Relaxed point defects in Sc2Mg7 (R3m)

Each is one defect in a periodic cell, named by the atoms that it adds and removes. Nearby atoms may have rearranged, and its site needn't be the most stable one. Unless it was free, the lattice is the bulk crystal's, which may come from another functional.

One interstitial H atom (HMg14Sc4), relaxed in r2SCAN with the lattice free:
19
Lattice="4.8175 2.7814 -10.4256 -4.8174 2.7814 -10.4256 0 0 15.6383" pbc="T T T"
H -0.005 5.552 -20.155
Sc -0.005 5.552 -18.169
Mg -1.632 4.612 -15.653
Mg 1.623 4.612 -15.653
Mg -0.005 5.552 -13.158
Mg -1.587 4.638 -10.414
Mg 1.578 4.638 -10.414
Mg -1.615 2.765 -7.818
Mg 1.605 2.765 -7.818
Mg -0.005 5.552 -7.803
Mg -0.005 1.816 -5.201
Sc -1.613 4.623 -5.221
Sc 1.604 4.623 -5.221
Mg -1.613 2.776 -2.606
Mg 1.604 2.776 -2.606
Sc -0.005 1.846 -0.008
Mg -1.604 2.77 2.607
Mg 1.594 2.77 2.607
Mg -0.005 1.868 5.198
